Relaxed point defects in CsYHgTe3 (Cmcm)

Each is one defect in a periodic cell, named by the atoms that it adds and removes. Nearby atoms may have rearranged, and its site needn't be the most stable one. Unless it was free, the lattice is the bulk crystal's, which may come from another functional.

One Hg vacancy (Cs16Hg15Te48Y16, charge -2), relaxed in r2SCAN+rVV10:
95
Lattice="8.9676 0 -11.7564 -8.9676 0 -11.7564 0 16.6857 0" pbc="T T T"
Te 0.001 10.478 -23.019
Hg -2.237 0.775 -20.573
Hg 2.238 0.775 -20.573
Cs -0.001 4.252 -20.572
Te 2.13 7.349 -20.574
Te -2.129 7.351 -20.573
Cs -2.161 12.379 -20.573
Cs 2.164 12.384 -20.572
Te 0.001 15.607 -20.575
Te -2.241 2.119 -18.132
Te 2.243 2.119 -18.13
Te 0.002 10.472 -18.128
Y -2.153 8.432 -17.721
Y 2.153 8.432 -17.721
Y 0 0.012 -17.638
Te -4.449 6.268 -17.162
Te 4.445 6.269 -17.161
Te -0.001 6.234 -17.118
Te -2.248 14.596 -17.146
Te 2.243 14.596 -17.146
Cs 0 12.448 -14.785
Te -4.484 1.094 -14.695
Te -0.001 1.103 -14.696
Te 4.484 1.094 -14.695
Cs -6.713 4.237 -14.703
Cs -2.253 4.238 -14.687
Cs 2.255 4.238 -14.686
Cs 6.713 4.239 -14.702
Hg -4.485 7.57 -14.696
Hg -0.001 7.603 -14.691
Hg 4.483 7.571 -14.694
Te -6.714 9.413 -14.701
Te -2.254 9.413 -14.688
Te 2.252 9.413 -14.687
Te 6.715 9.412 -14.701
Cs -4.484 12.484 -14.696
Cs 4.483 12.485 -14.696
Hg -2.238 15.929 -14.702
Hg 2.236 15.93 -14.702
Te -2.238 14.589 -12.259
Te 2.241 14.589 -12.26
Te -4.519 6.269 -12.228
Te 0.004 6.254 -12.233
Te 4.525 6.269 -12.227
Te -6.722 14.596 -12.246
Te 6.725 14.595 -12.246
Y -8.967 0.013 -11.754
Y -4.483 0.009 -11.754
Y 0 0.008 -11.76
Y 4.484 0.009 -11.754
Y -2.265 8.358 -11.765
Y 2.269 8.358 -11.764
Y -6.815 8.433 -11.668
Y 6.819 8.433 -11.668
Te -6.725 2.118 -11.258
Te -2.245 2.114 -11.254
Te 2.243 2.113 -11.253
Te 6.723 2.118 -11.258
Te 0 10.466 -11.271
Te -4.462 10.476 -11.243
Te 4.463 10.475 -11.243
Hg -2.263 0.762 -8.816
Hg 2.267 0.759 -8.816
Cs 0 4.206 -8.815
Cs -4.528 4.283 -8.816
Cs 4.527 4.283 -8.817
Te -2.235 7.297 -8.817
Te 2.235 7.297 -8.817
Hg -4.585 9.042 -8.815
Hg 4.584 9.041 -8.815
Hg 0 9.129 -8.818
Cs -2.253 12.482 -8.814
Cs 2.253 12.482 -8.814
Te -4.499 15.595 -8.817
Te 0.001 15.614 -8.818
Te 4.501 15.593 -8.817
Te -2.24 2.114 -6.378
Te 2.243 2.115 -6.379
Te -4.46 10.477 -6.388
Te 0.003 10.461 -6.361
Te 4.463 10.476 -6.387
Y -4.483 0.01 -5.88
Y 0 0.007 -5.876
Y 4.483 0.01 -5.88
Y -2.267 8.356 -5.868
Y 2.268 8.356 -5.868
Te -0.001 6.251 -5.398
Te -2.24 14.588 -5.375
Te 2.237 14.588 -5.375
Te -0.001 1.104 -2.94
Hg 0 7.602 -2.94
Cs 0 12.448 -2.852
Hg -2.237 15.929 -2.933
Hg 2.236 15.93 -2.934
Te 0.003 6.232 -0.515
